Relaxed point defects in InP (P63mc)

Each is one defect in a periodic cell, named by the atoms that it adds and removes. Nearby atoms may have rearranged, and its site needn't be the most stable one. Unless it was free, the lattice is the bulk crystal's, which may come from another functional.

Si in place of one P atom (In24P23Si, charge +3), loosely relaxed in r2SCAN+rVV10:
48
Lattice="8.3101 0 -6.8196 -4.1551 7.1968 -6.8196 4.1551 7.1968 6.8196" pbc="T T T"
In 4.172 4.766 -10.181
In 1.729 8.185 -10.106
In 6.042 8.385 -9.983
P 4.108 4.763 -7.653
P 2.103 8.365 -7.66
P 6.188 8.369 -7.508
In 2.032 5.948 -6.831
In 6.165 5.931 -6.796
In 8.28 9.579 -6.756
In 6.234 13.21 -6.783
In 4.125 9.597 -6.749
P -0.214 9.698 -4.365
P 4.151 2.436 -4.315
P 2.013 5.978 -4.292
P 6.194 5.957 -4.257
P -2.167 6.097 -4.263
P 8.274 9.549 -4.209
P 4.039 9.583 -4.223
P 6.234 13.122 -4.247
In -0.095 4.808 -3.5
In 4.098 4.811 -3.393
In 2 8.321 -3.364
In 6.159 8.385 -3.391
In 4.11 11.97 -3.366
In 10.364 8.431 -3.285
In 0.108 12.033 -3.314
In 8.191 4.948 -3.155
P 2.134 1.122 -0.954
P -0.083 4.862 -0.959
P 4.097 4.789 -0.865
P 6.207 8.373 -0.854
P 2.019 8.423 -0.845
P -0.044 11.963 -0.806
P 4.095 11.986 -0.83
P 8.27 4.819 -0.702
P 10.487 8.431 -0.727
In 0.203 2.508 -0.168
In 4.157 2.378 -0.101
In 2.002 6.003 -0.123
In 6.131 5.998 0.009
In 4.13 9.582 -0.032
In 8.3 9.555 -0.043
In 2.021 13.182 0.016
Si 1.722 3.332 2.06
P 2.033 5.701 2.454
P 6.241 6.017 2.539
P 4.096 9.554 2.523
In 6.215 8.416 3.339

Si in place of one P atom (In48P47Si, charge -1), relaxed in r2SCAN+rVV10:
96
Lattice="0 0 13.6392 12.4652 7.1968 0 0 14.3935 0" pbc="T T T"
In 2.054 5.986 0.014
In 6.223 5.99 0.01
In 10.379 6.016 0.015
In 4.148 9.593 0.004
In 8.317 9.58 0.013
In 12.457 9.59 0.024
In 2.073 13.21 0.015
In 6.231 13.186 0.011
In 10.402 13.182 0.013
In 4.131 16.776 0.015
In 8.302 16.788 0.009
In 12.459 16.792 0.01
Si 0.012 2.407 2.555
P 2.079 6.029 2.568
P 6.23 5.995 2.563
P 10.367 5.997 2.566
P 0.009 9.615 2.563
P 4.164 9.6 2.553
P 8.297 9.581 2.566
P 2.116 13.185 2.568
P 6.254 13.195 2.564
P 10.401 13.233 2.564
P 4.184 16.777 2.567
P 8.319 16.799 2.559
In 2.064 1.213 3.402
In 0.004 4.781 3.404
In 4.143 4.791 3.391
In 8.306 4.795 3.41
In 2.087 8.415 3.404
In 6.227 8.395 3.406
In 10.416 8.416 3.403
In 0.006 12.024 3.392
In 4.178 11.989 3.405
In 8.339 11.988 3.391
In 6.254 15.593 3.409
In 10.395 15.616 3.409
P 4.144 4.793 5.952
P 2.069 8.397 5.961
P 6.223 8.389 5.964
P 10.365 8.385 5.971
P 4.153 11.989 5.963
P 8.304 11.989 5.952
P 12.46 12.01 5.972
P 2.088 15.576 5.971
P 6.23 15.586 5.966
P 10.379 15.595 5.966
P 8.298 19.183 5.967
P 12.46 19.19 5.954
In 2.072 5.996 6.821
In 6.22 5.988 6.82
In 10.38 5.992 6.816
In 4.149 9.591 6.817
In 8.302 9.591 6.82
In 12.46 9.59 6.79
In 2.074 13.187 6.822
In 6.232 13.187 6.82
In 10.381 13.192 6.815
In 4.149 16.787 6.817
In 8.302 16.787 6.829
In 12.458 16.794 6.819
P 0.004 2.404 9.354
P 4.169 2.409 9.37
P 2.094 6.006 9.375
P 6.236 6.001 9.378
P 0.004 9.603 9.377
P 4.158 9.6 9.373
P 8.305 9.608 9.373
P 2.082 13.184 9.375
P 6.239 13.199 9.377
P 10.382 13.205 9.368
P 8.316 16.796 9.386
P 10.392 20.383 9.369
In 0.002 4.807 10.21
In 4.16 4.8 10.247
In 8.314 4.804 10.243
In 2.08 8.401 10.238
In 6.235 8.401 10.239
In 10.388 8.397 10.208
In 0.002 11.999 10.249
In 4.162 11.998 10.239
In 8.315 12.001 10.246
In 2.085 15.595 10.209
In 6.234 15.597 10.243
In 10.394 15.595 10.242
P 2.067 1.197 12.748
P 10.381 8.396 12.747
P 12.46 11.986 12.75
P 4.142 4.791 12.8
P 8.306 4.796 12.795
P 2.069 8.391 12.79
P 6.226 8.392 12.792
P 4.147 11.994 12.792
P 8.311 11.988 12.8
P 6.221 15.588 12.795
P 10.38 15.588 12.795
P 12.458 19.194 12.802

Si in place of one P atom (In48P47Si, charge +1), relaxed in r2SCAN+rVV10:
96
Lattice="0 0 13.6392 12.4652 7.1968 0 0 14.3935 0" pbc="T T T"
In 10.371 6.009 0
P 2.094 6.028 2.546
P 6.234 5.996 2.547
P 10.356 5.982 2.55
P 0.004 9.603 2.55
P 4.151 9.616 2.546
P 8.3 9.572 2.548
Si 12.451 9.591 2.531
P 2.073 13.218 2.547
P 6.244 13.19 2.549
P 10.412 13.174 2.549
P 4.178 16.787 2.549
P 8.318 16.768 2.545
In 2.105 1.231 3.446
In 0.06 4.799 3.438
In 4.158 4.798 3.398
In 2.089 8.416 3.413
In 6.227 8.397 3.406
In 10.414 8.392 3.42
In 4.164 12.011 3.413
In 8.33 11.974 3.399
In 6.25 15.585 3.416
In 10.408 15.585 3.411
In 8.304 19.17 3.408
In 12.458 19.209 3.398
P 0.001 4.816 5.981
P 4.15 4.796 5.95
P 2.072 8.398 5.96
P 6.22 8.391 5.956
P 10.364 8.38 5.978
P 4.15 11.992 5.96
P 8.303 11.989 5.951
P 2.091 15.585 5.984
P 6.227 15.586 5.962
P 10.382 15.591 5.959
P 8.299 19.182 5.958
P 12.453 19.187 5.95
In 4.157 2.406 6.828
In 2.082 5.999 6.827
In 6.223 5.992 6.817
In 4.148 9.589 6.823
In 8.293 9.59 6.82
In 12.447 9.59 6.807
In 2.062 13.176 6.823
In 6.227 13.187 6.822
In 10.369 13.192 6.823
In 8.299 16.789 6.824
In 12.456 16.79 6.821
In 10.373 20.38 6.823
P 0.005 2.401 9.356
P 4.173 2.411 9.373
P 2.099 6.008 9.371
P 6.241 6.001 9.369
P 0.008 9.601 9.372
P 4.165 9.6 9.374
P 8.311 9.604 9.364
P 2.083 13.187 9.367
P 6.241 13.197 9.373
P 10.386 13.202 9.368
P 8.319 16.796 9.374
P 10.395 20.382 9.368
In 0.014 4.81 10.201
In 4.168 4.805 10.24
In 8.317 4.802 10.231
In 2.087 8.404 10.229
In 6.244 8.399 10.23
In 10.39 8.394 10.203
In 0.006 11.999 10.238
In 4.166 11.999 10.23
In 8.32 11.996 10.236
In 2.094 15.596 10.203
In 6.245 15.596 10.23
In 10.399 15.599 10.231
P 2.07 1.197 12.742
P 10.379 8.39 12.74
P 12.459 11.991 12.74
P 4.142 4.789 12.79
P 8.302 4.792 12.781
P 2.069 8.393 12.779
P 6.226 8.391 12.781
P 4.146 11.992 12.782
P 8.307 11.986 12.786
P 6.221 15.585 12.779
P 10.38 15.585 12.783
P 12.453 19.191 12.789
In 2.055 5.987 13.634
In 6.22 5.988 13.636
In 4.146 9.588 13.634
In 8.314 9.577 13.637
In 12.447 9.588 13.637
In 2.064 13.205 13.631
In 6.227 13.185 13.636
In 10.393 13.179 13.634
In 4.133 16.777 13.637
In 8.297 16.785 13.633
In 12.455 16.789 13.637

Si in place of one P atom (In48P47Si, atomic moments summing to 0.6 μB), relaxed in r2SCAN+rVV10:
96
Lattice="0 0 13.6392 12.4652 7.1968 0 0 14.3935 0" pbc="T T T"
In 4.134 2.386 0.002
In 2.059 5.986 0.003
In 6.225 5.991 0
In 10.38 6.016 0.005
In 8.32 9.58 0.003
In 12.451 9.589 0.006
In 12.459 16.79 -0.001
P 4.161 9.613 2.544
Si 12.458 9.598 2.539
P 8.321 16.787 2.549
P 2.09 6.037 2.556
P 6.233 5.999 2.553
P 10.366 5.989 2.558
P 0.005 9.608 2.552
P 8.301 9.587 2.559
P 2.09 13.212 2.557
P 6.246 13.197 2.551
P 10.412 13.199 2.555
P 4.185 16.783 2.554
In 2.084 1.225 3.432
In 0.033 4.794 3.428
In 4.151 4.796 3.393
In 2.09 8.421 3.407
In 6.229 8.401 3.404
In 10.408 8.402 3.414
In 0.001 12.014 3.397
In 4.17 12.005 3.407
In 8.33 11.992 3.398
In 6.255 15.592 3.412
In 10.402 15.601 3.41
In 8.307 19.182 3.408
P 4.15 4.799 5.95
P -0.001 4.816 5.981
P 8.304 4.795 5.961
P 2.072 8.4 5.96
P 6.229 8.392 5.958
P 10.364 8.384 5.97
P 4.152 11.991 5.96
P 8.305 11.991 5.953
P 2.09 15.58 5.983
P 6.234 15.589 5.964
P 10.381 15.596 5.962
P 12.461 19.189 5.952
In 4.159 2.402 6.817
In 2.082 6.002 6.822
In 6.226 5.992 6.818
In 4.153 9.59 6.816
In 8.301 9.594 6.824
In 12.457 9.591 6.8
In 2.071 13.179 6.827
In 6.23 13.19 6.82
In 10.375 13.196 6.821
In 8.304 16.794 6.826
In 12.46 16.792 6.819
In 10.382 20.385 6.819
P 0.01 2.406 9.354
P 4.172 2.411 9.367
P 2.097 6.007 9.372
P 6.241 6.003 9.373
P 0.009 9.603 9.374
P 4.164 9.6 9.37
P 8.309 9.61 9.373
P 2.087 13.187 9.375
P 6.243 13.202 9.375
P 10.385 13.206 9.369
P 8.319 16.8 9.38
P 10.398 20.383 9.368
In 0.008 4.811 10.205
In 4.166 4.804 10.238
In 8.318 4.806 10.236
In 2.086 8.403 10.231
In 6.241 8.401 10.233
In 10.391 8.397 10.199
In 0.007 12 10.24
In 4.168 11.997 10.231
In 8.318 12.002 10.241
In 2.092 15.597 10.206
In 6.24 15.6 10.235
In 10.398 15.6 10.234
P 2.069 1.196 12.746
P 10.381 8.395 12.738
P 12.462 11.989 12.746
P 4.146 4.792 12.791
P 8.309 4.799 12.788
P 2.07 8.389 12.784
P 6.232 8.393 12.785
P 4.147 11.991 12.784
P 8.309 11.988 12.794
P 6.223 15.589 12.788
P 10.38 15.589 12.787
P 12.457 19.193 12.794
In 4.15 9.588 13.633
In 2.071 13.206 13.637
In 6.228 13.187 13.638
In 10.399 13.182 13.637
In 8.301 16.791 13.637

One In vacancy (In35P36, net moment 1.5 μB), relaxed in r2SCAN+rVV10:
71
Lattice="-12.4652 0 0 6.2326 -10.7952 0 0 0 13.6392" pbc="T T T"
In 0 -4.798 0.003
P -6.233 -8.396 2.522
P -2.068 -8.394 2.524
P 2.068 -8.394 2.524
P -8.317 -4.791 2.524
P -4.148 -4.791 2.524
P -10.385 -1.209 2.524
P -6.233 -1.199 2.541
P -2.08 -1.209 2.524
P 0 -4.798 2.557
In -4.147 -9.6 3.357
In 0 -9.594 3.399
In 4.147 -9.6 3.357
In -6.233 -5.988 3.357
In -2.086 -6.002 3.399
In 2.086 -6.002 3.399
In -8.311 -2.4 3.399
In -4.154 -2.4 3.399
In 0 -2.389 3.399
P -4.162 -9.592 5.93
P 4.162 -9.592 5.93
P -6.233 -6.005 5.93
P 0 -9.591 5.96
P -2.082 -6 5.958
P 2.082 -6 5.958
P -8.314 -2.401 5.96
P -4.151 -2.401 5.96
P 0 -2.394 5.958
In -6.233 -8.396 6.816
In -2.088 -8.399 6.821
In 2.088 -8.399 6.821
In -8.302 -4.805 6.821
In -4.163 -4.805 6.821
In 0 -4.798 6.805
In -10.39 -1.189 6.821
In -6.233 -1.199 6.809
In -2.075 -1.189 6.821
P -6.233 -8.396 9.361
P -2.097 -8.407 9.38
P 2.097 -8.407 9.38
P -8.292 -4.809 9.38
P -4.174 -4.809 9.38
P 0 -4.798 9.359
P -10.388 -1.178 9.38
P -6.233 -1.199 9.362
P -2.077 -1.178 9.38
In 0 -9.595 10.224
In -2.078 -5.998 10.224
In 2.078 -5.998 10.224
In -8.311 -2.399 10.224
In -4.154 -2.399 10.224
In 0 -2.398 10.224
In -4.176 -9.583 10.33
In 4.176 -9.583 10.33
In -6.233 -6.022 10.33
P 0 -9.588 12.777
P -2.078 -5.998 12.777
P 2.078 -5.998 12.777
P -8.317 -2.403 12.777
P -4.149 -2.403 12.777
P 0 -2.398 12.777
P -4.335 -9.492 12.863
P 4.335 -9.492 12.863
P -6.233 -6.205 12.863
In -2.149 -8.418 13.6
In 2.149 -8.418 13.6
In -8.255 -4.848 13.6
In -4.21 -4.848 13.6
In -6.233 -1.199 13.618
In -10.404 -1.127 13.6
In -2.061 -1.127 13.6

Zn in place of one In atom (In23P24Zn, charge -1), loosely relaxed in r2SCAN+rVV10:
48
Lattice="8.3101 0 -6.8196 -4.1551 7.1968 -6.8196 4.1551 7.1968 6.8196" pbc="T T T"
In 6.211 8.432 -10.255
In 4.178 4.815 -10.24
P 4.138 4.78 -7.679
P 2.045 8.39 -7.688
P 6.209 8.369 -7.685
Zn 8.286 2.385 -6.81
In 6.258 5.942 -6.847
In -2.11 6.042 -6.829
In 2.057 5.982 -6.827
In 4.131 9.578 -6.818
In 8.286 9.58 -6.827
P 8.331 2.411 -4.41
P 4.167 2.401 -4.261
P -2.046 6.011 -4.261
P 2.087 6.004 -4.265
P 6.26 6.005 -4.278
P 0.012 9.605 -4.278
P 4.175 9.61 -4.259
P 8.344 9.603 -4.265
P 6.252 13.215 -4.279
In 2.089 1.222 -3.351
In 6.298 1.241 -3.439
In 0.019 4.797 -3.356
In 4.181 4.808 -3.418
In 8.336 4.759 -3.435
In 2.09 8.407 -3.414
In 6.265 8.402 -3.415
In 4.18 12.02 -3.414
P 4.133 4.785 -0.857
P 8.304 4.788 -0.866
P 2.052 8.361 -0.857
P 6.23 8.389 -0.859
P -0.017 11.985 -0.858
P 4.12 11.992 -0.857
P 1.923 1.26 -0.805
P -0.017 4.634 -0.81
P 10.498 8.463 -0.803
In 4.076 2.361 -0.028
In 2.011 5.939 -0.007
In 6.214 5.98 -0.007
In 10.375 6.04 -0.03
In 4.132 9.578 -0.005
In 8.344 9.558 -0.01
P 4.176 9.608 2.542
P 2.09 6.02 2.559
P 6.251 6.025 2.555
In 4.174 4.809 3.4
In 2.117 8.414 3.468

Zn in place of one In atom (In23P24Zn, charge +1), relaxed in r2SCAN+rVV10:
48
Lattice="8.3101 0 -6.8196 -4.1551 7.1968 -6.8196 4.1551 7.1968 6.8196" pbc="T T T"
In 6.189 8.401 -10.201
P 4.137 4.809 -7.684
P 2.019 8.429 -7.71
P 6.17 8.384 -7.645
In 2.043 6.029 -6.823
In 6.23 5.982 -6.803
In 4.132 9.671 -6.815
In 6.394 13.174 -6.829
In 8.302 9.453 -6.74
In 3.766 2.572 -6.633
Zn 8.306 2.785 -6.536
P 8.337 2.489 -4.259
P -2.066 6.016 -4.262
P 2.091 6.005 -4.279
P 6.253 6 -4.255
P -0.025 9.554 -4.261
P 4.174 9.634 -4.264
P 6.283 13.207 -4.278
P 4.122 2.366 -4.162
P 8.411 9.544 -4.177
In 6.313 1.217 -3.458
In 6.262 8.407 -3.454
In 0.015 4.827 -3.382
In 4.174 4.824 -3.427
In 8.345 4.852 -3.355
In 2.106 8.397 -3.444
In -0.003 11.96 -3.406
In 4.179 12.049 -3.447
In 8.345 11.975 -3.433
P 1.25 1.059 -0.924
P 4.108 4.801 -0.877
P 11.396 8.245 -0.947
P 2.057 8.362 -0.896
P 6.165 8.354 -0.899
P 0.003 11.779 -0.86
P 4.106 12.089 -0.9
P -0.019 4.79 -0.832
P 8.346 4.911 -0.814
In 4.086 9.661 -0.111
In 2.033 5.996 0.014
In 6.204 5.976 0.035
In 1.953 13.14 -0.003
In 4.172 2.476 0.055
P 4.2 9.699 2.416
P 2.109 6.016 2.567
P 6.211 5.992 2.563
In 2.28 8.41 3.416
In 6.109 8.385 3.417

One interstitial H atom (HIn16P16, net moment 1 μB), relaxed in r2SCAN+rVV10 with the lattice free:
33
Lattice="4.1718 7.1963 -0.0084 4.1718 -7.1963 0.0084 0 0.0157 -13.6806" pbc="T T T"
In 4.173 2.447 -13.654
In 2.065 -1.126 -13.618
In 6.28 -1.126 -13.618
H 4.173 -6.648 -11.921
P 4.173 -5.306 -11.306
P 2.144 -1.258 -11.069
P 6.201 -1.258 -11.069
P 4.173 2.433 -11.091
In 4.173 -2.573 -10.219
In 2.181 1.144 -10.19
In 6.165 1.144 -10.19
In 4.173 4.845 -10.238
P 4.173 4.838 -7.679
P 4.173 -2.362 -7.646
P 2.087 1.237 -7.649
P 6.258 1.237 -7.649
In 4.173 -4.751 -6.785
In 2.085 -1.173 -6.802
In 6.261 -1.173 -6.802
In 4.173 2.443 -6.807
P 4.173 2.434 -4.254
P 4.173 -4.782 -4.226
P 2.081 -1.182 -4.246
P 6.265 -1.182 -4.246
In 4.173 -2.367 -3.398
In 2.101 1.218 -3.402
In 6.245 1.218 -3.402
In 4.173 4.828 -3.376
P 4.173 -2.283 -0.838
P 2.094 1.244 -0.849
P 6.252 1.244 -0.849
P 4.173 4.837 -0.818
In 4.173 -4.692 -0.113

One interstitial Cu atom (CuIn36P36), relaxed in r2SCAN+rVV10 with the lattice free:
73
Lattice="6.2531 10.8307 0 6.2531 -10.8307 0 0 0 -13.6508" pbc="T T T"
P 6.255 -8.42 -11.135
P 4.166 -4.817 -11.119
P 8.343 -4.817 -11.119
P 2.09 -1.207 -11.135
P 6.255 -1.2 -11.119
P 10.419 -1.207 -11.135
P 4.171 2.406 -11.112
P 8.339 2.406 -11.112
P 6.255 6.015 -11.112
In 6.255 -6.017 -10.292
In 4.171 -2.408 -10.292
In 8.338 -2.408 -10.292
In 2.078 1.198 -10.295
In 6.255 1.204 -10.267
In 10.432 1.198 -10.295
In 4.172 4.811 -10.267
In 8.337 4.811 -10.267
In 6.255 8.432 -10.295
Cu 0.002 -0.001 -7.884
P 6.255 -5.978 -7.729
P 4.205 -2.428 -7.729
P 8.304 -2.428 -7.729
P 2.047 1.18 -7.723
P 6.255 1.201 -7.706
P 10.462 1.18 -7.723
P 4.169 4.813 -7.706
P 8.34 4.813 -7.706
P 6.255 8.468 -7.723
In 6.255 -8.313 -6.789
In 4.164 -4.818 -6.841
In 8.345 -4.818 -6.841
In 2.183 -1.26 -6.789
In 10.327 -1.26 -6.789
In 6.255 -1.198 -6.841
In 4.181 2.412 -6.846
In 8.328 2.412 -6.846
In 6.255 6.003 -6.846
P 6.255 -8.418 -4.256
P 4.169 -4.816 -4.287
P 8.34 -4.816 -4.287
P 2.092 -1.208 -4.256
P 6.255 -1.203 -4.287
P 10.417 -1.208 -4.256
P 4.175 2.408 -4.292
P 8.335 2.408 -4.292
P 6.255 6.011 -4.292
In 6.255 -6.004 -3.422
In 4.182 -2.415 -3.422
In 8.327 -2.415 -3.422
In 2.098 1.209 -3.432
In 6.255 1.203 -3.432
In 10.411 1.209 -3.432
In 4.171 4.812 -3.432
In 8.339 4.812 -3.432
In 6.255 8.409 -3.432
P 6.255 -6.012 -0.871
P 4.176 -2.411 -0.871
P 8.334 -2.411 -0.871
P 2.09 1.205 -0.878
P 6.255 1.203 -0.874
P 10.419 1.205 -0.878
P 4.171 4.812 -0.874
P 8.338 4.812 -0.874
P 6.255 8.418 -0.878
In 6.255 -8.423 -0.042
In 4.167 -4.817 -0.025
In 8.342 -4.817 -0.025
In 2.088 -1.206 -0.042
In 6.255 -1.201 -0.025
In 10.422 -1.206 -0.042
In 4.173 2.407 -0.022
In 8.336 2.407 -0.022
In 6.255 6.013 -0.022

One interstitial Ni atom (In36NiP36), relaxed in r2SCAN+rVV10 with the lattice free:
73
Lattice="6.2259 10.7835 0 6.2259 -10.7835 0 0 0 -13.6868" pbc="T T T"
In 6.219 -1.208 -13.678
In 10.367 -1.208 -13.678
In 8.293 2.384 -13.678
P 6.274 -8.366 -11.159
P 8.293 -4.868 -11.159
P 4.087 2.417 -11.159
P 4.129 -4.796 -11.136
P 2.067 -1.225 -11.136
P 6.223 -1.206 -11.122
P 10.364 -1.206 -11.122
P 8.293 2.38 -11.122
P 6.232 5.988 -11.136
Ni 8.293 -7.2 -11.034
In 4.148 -2.404 -10.263
In 8.293 -2.448 -10.267
In 6.183 1.207 -10.267
In 10.403 1.207 -10.267
In 8.293 4.775 -10.263
In 6.212 8.379 -10.263
In 6.149 -5.962 -10.186
In 2.067 1.108 -10.186
In 4.211 4.821 -10.186
P 6.202 -5.993 -7.653
P 4.14 -2.409 -7.705
P 8.293 -2.412 -7.711
P 2.067 1.169 -7.653
P 6.214 1.19 -7.711
P 10.373 1.19 -7.711
P 4.158 4.791 -7.653
P 8.293 4.785 -7.705
P 6.221 8.375 -7.705
In 6.213 -8.401 -6.829
In 4.126 -4.794 -6.815
In 8.293 -4.798 -6.829
In 2.067 -1.228 -6.815
In 6.216 -1.21 -6.847
In 10.371 -1.21 -6.847
In 4.148 2.382 -6.829
In 8.293 2.388 -6.847
In 6.234 5.989 -6.815
P 6.213 -8.401 -4.278
P 4.133 -4.798 -4.267
P 8.293 -4.798 -4.278
P 2.067 -1.22 -4.267
P 6.218 -1.209 -4.288
P 10.369 -1.209 -4.288
P 4.147 2.383 -4.278
P 8.293 2.385 -4.288
P 6.227 5.985 -4.267
In 6.215 -6 -3.431
In 4.148 -2.404 -3.405
In 8.293 -2.402 -3.416
In 2.067 1.184 -3.431
In 6.223 1.184 -3.416
In 10.364 1.184 -3.416
In 4.146 4.783 -3.431
In 8.293 4.776 -3.405
In 6.213 8.379 -3.405
P 6.217 -6.001 -0.884
P 4.144 -2.406 -0.851
P 8.293 -2.405 -0.86
P 2.067 1.186 -0.884
P 6.22 1.186 -0.86
P 10.366 1.186 -0.86
P 4.144 4.782 -0.884
P 8.293 4.78 -0.851
P 6.216 8.377 -0.851
In 6.225 -8.394 -0.019
In 4.152 -4.809 -0.008
In 8.293 -4.812 -0.019
In 2.067 -1.198 -0.008
In 4.135 2.39 -0.019
In 6.208 5.974 -0.008

One interstitial Fe atom (FeIn36P36, net moment 2 μB), relaxed in r2SCAN+rVV10 with the lattice free:
73
Lattice="6.2284 10.7879 0 6.2284 -10.7879 0 0 0 -13.7104" pbc="T T T"
In 4.154 -4.796 -13.697
In 8.306 -4.796 -13.697
In 6.23 -1.2 -13.697
In 4.14 2.388 -13.703
In 8.319 2.388 -13.703
In 6.23 6.008 -13.703
P 6.23 -8.412 -11.202
P 2.06 -1.19 -11.202
P 10.4 -1.19 -11.202
Fe 0.002 -0.001 -11.163
P 4.155 -4.795 -11.139
P 8.304 -4.795 -11.139
P 6.23 -1.202 -11.139
P 4.158 2.399 -11.14
P 8.302 2.399 -11.14
P 6.23 5.987 -11.14
In 6.23 -6.012 -10.272
In 4.138 -2.39 -10.272
In 8.321 -2.39 -10.272
In 6.23 1.195 -10.274
In 4.152 4.794 -10.274
In 8.308 4.794 -10.274
In 2.137 1.231 -10.172
In 10.323 1.231 -10.172
In 6.23 8.321 -10.172
P 6.23 -5.998 -7.716
P 4.151 -2.397 -7.716
P 8.309 -2.397 -7.716
P 6.23 1.2 -7.714
P 4.156 4.792 -7.714
P 8.304 4.792 -7.714
P 2.099 1.21 -7.644
P 10.361 1.21 -7.644
P 6.23 8.365 -7.644
In 6.23 -8.384 -6.832
In 4.149 -4.798 -6.849
In 8.31 -4.798 -6.849
In 2.084 -1.204 -6.832
In 6.23 -1.195 -6.849
In 10.376 -1.204 -6.832
In 4.178 2.41 -6.814
In 8.282 2.41 -6.814
In 6.23 5.964 -6.814
P 6.23 -8.385 -4.282
P 4.151 -4.797 -4.289
P 8.309 -4.797 -4.289
P 2.084 -1.203 -4.282
P 6.23 -1.196 -4.289
P 10.376 -1.203 -4.282
P 4.169 2.405 -4.266
P 8.291 2.405 -4.266
P 6.23 5.974 -4.266
In 6.23 -5.986 -3.419
In 4.161 -2.402 -3.419
In 8.299 -2.402 -3.419
In 2.085 1.202 -3.444
In 6.23 1.192 -3.395
In 10.375 1.202 -3.444
In 4.149 4.796 -3.395
In 8.311 4.796 -3.395
In 6.23 8.381 -3.444
P 6.23 -5.988 -0.863
P 4.16 -2.402 -0.863
P 8.3 -2.402 -0.863
P 2.083 1.201 -0.897
P 10.377 1.201 -0.897
P 6.23 8.383 -0.897
P 6.23 1.198 -0.84
P 4.155 4.793 -0.84
P 8.305 4.793 -0.84
In 6.23 -8.399 -0.043
In 2.071 -1.196 -0.043
In 10.389 -1.196 -0.043

One interstitial Be atom (BeIn36P36, net moment 0.5 μB), relaxed in r2SCAN+rVV10 with the lattice free:
73
Lattice="6.2502 10.8258 0 6.2503 -10.8257 0 0 0 -13.6732" pbc="T T T"
In 4.136 2.386 -13.662
In 8.368 2.386 -13.662
In 6.252 6.051 -13.662
In 6.252 -8.278 -13.577
In 4.154 -4.821 -13.647
In 8.35 -4.821 -13.647
In 2.209 -1.276 -13.577
In 10.295 -1.276 -13.577
In 6.252 -1.187 -13.647
P 4.163 -4.816 -11.092
P 8.34 -4.816 -11.092
P 6.252 -1.198 -11.092
P 4.175 2.409 -11.095
P 8.328 2.409 -11.095
P 6.252 6.005 -11.095
P 6.252 -8.413 -11.049
P 2.092 -1.208 -11.049
P 10.411 -1.208 -11.049
In 6.252 -5.994 -10.222
In 4.187 -2.418 -10.222
In 8.317 -2.418 -10.222
In 2.106 1.214 -10.227
In 6.252 1.206 -10.225
In 10.397 1.214 -10.227
In 4.172 4.808 -10.225
In 8.331 4.808 -10.225
In 6.252 8.394 -10.227
P 6.252 -6.003 -7.672
P 4.179 -2.413 -7.672
P 8.324 -2.413 -7.672
P 2.092 1.206 -7.674
P 6.252 1.203 -7.666
P 10.411 1.206 -7.674
P 4.169 4.81 -7.666
P 8.334 4.81 -7.666
P 6.252 8.41 -7.674
In 6.252 -8.414 -6.852
In 2.091 -1.208 -6.852
In 10.412 -1.208 -6.852
In 4.164 -4.815 -6.815
In 8.339 -4.815 -6.815
In 6.252 -1.199 -6.815
In 4.174 2.408 -6.804
In 8.33 2.408 -6.804
In 6.252 6.007 -6.804
P 6.252 -8.402 -4.296
P 4.162 -4.816 -4.258
P 8.341 -4.816 -4.258
P 2.101 -1.214 -4.296
P 6.252 -1.197 -4.258
P 10.402 -1.214 -4.296
P 4.169 2.405 -4.242
P 8.334 2.405 -4.242
P 6.252 6.012 -4.242
In 2.06 1.187 -3.473
In 10.444 1.187 -3.473
In 6.252 8.448 -3.473
In 6.252 -6.01 -3.432
In 4.173 -2.41 -3.432
In 8.33 -2.41 -3.432
In 6.252 1.203 -3.395
In 4.169 4.81 -3.395
In 8.334 4.81 -3.395
Be 0.002 -0.001 -1.198
P 6.252 -5.962 -0.868
P 4.215 -2.434 -0.868
P 8.289 -2.434 -0.868
P 1.93 1.112 -0.904
P 10.574 1.112 -0.904
P 6.252 8.598 -0.904
P 6.252 1.208 -0.838
P 4.174 4.807 -0.838
P 8.33 4.807 -0.838

One interstitial O atom (In36OP36), relaxed in r2SCAN+rVV10 with the lattice free:
73
Lattice="-6.228 -10.7878 0.0006 -12.4662 0.0059 0.0125 0.0136 -0.0073 -13.7414" pbc="T T T"
In -10.382 -8.398 -13.704
In -12.446 -4.809 -13.724
In -8.306 -4.802 -13.704
In -4.134 -4.802 -13.717
In -2.067 -1.222 -13.716
P -6.288 -8.363 -11.366
P -14.45 -8.375 -11.233
P -12.448 -4.807 -11.163
P -4.14 -4.815 -11.157
P -10.359 -1.29 -11.236
P -6.205 -1.22 -11.175
P -2.058 -1.211 -11.157
P -10.351 -8.411 -11.145
P -8.279 -4.821 -11.145
In -16.615 -9.594 -10.851
In -12.428 -9.617 -10.297
In -8.239 -9.593 -10.297
In -6.2 -6.058 -10.298
In -14.527 -6.004 -10.291
In -10.371 -6.007 -10.293
In -12.449 -2.408 -10.291
In -8.273 -2.419 -10.298
In -4.134 -2.416 -10.291
O -17.119 -9.317 -8.88
P -12.45 -9.603 -7.737
P -8.256 -9.584 -7.727
P -14.528 -6.01 -7.732
P -10.375 -6.005 -7.735
P -6.215 -6.049 -7.728
P -12.446 -2.405 -7.732
P -8.297 -2.408 -7.738
P -4.141 -2.411 -7.735
P -16.682 -9.558 -7.381
In -10.363 -8.412 -6.893
In -12.453 -4.804 -6.871
In -8.284 -4.811 -6.894
In -4.146 -4.818 -6.884
In -6.22 -1.212 -6.866
In -2.059 -1.204 -6.884
In -14.497 -8.389 -6.811
In -10.37 -1.244 -6.806
In -6.298 -8.358 -6.627
P -14.536 -8.39 -4.253
P -10.403 -8.388 -4.327
P -12.462 -4.8 -4.306
P -8.325 -4.789 -4.327
P -4.151 -4.802 -4.321
P -6.227 -1.208 -4.304
P -2.077 -1.209 -4.321
P -10.39 -1.211 -4.249
P -6.288 -8.365 -4.109
In -16.624 -9.589 -3.4
In -12.455 -9.6 -3.429
In -8.38 -9.62 -3.411
In -14.541 -5.982 -3.425
In -10.386 -5.999 -3.429
In -6.247 -5.925 -3.411
In -12.479 -2.41 -3.425
In -8.301 -2.407 -3.429
In -4.147 -2.408 -3.439
P -12.445 -9.604 -0.873
P -8.366 -9.624 -0.873
P -14.544 -5.971 -0.869
P -10.383 -6 -0.86
P -6.236 -5.935 -0.873
P -12.49 -2.412 -0.869
P -8.292 -2.413 -0.874
P -4.15 -2.407 -0.869
P -16.622 -9.591 -0.84
In -6.293 -8.362 -0.153
In -14.508 -8.375 -0.051
In -10.389 -1.242 -0.054
In -6.225 -1.209 0.005
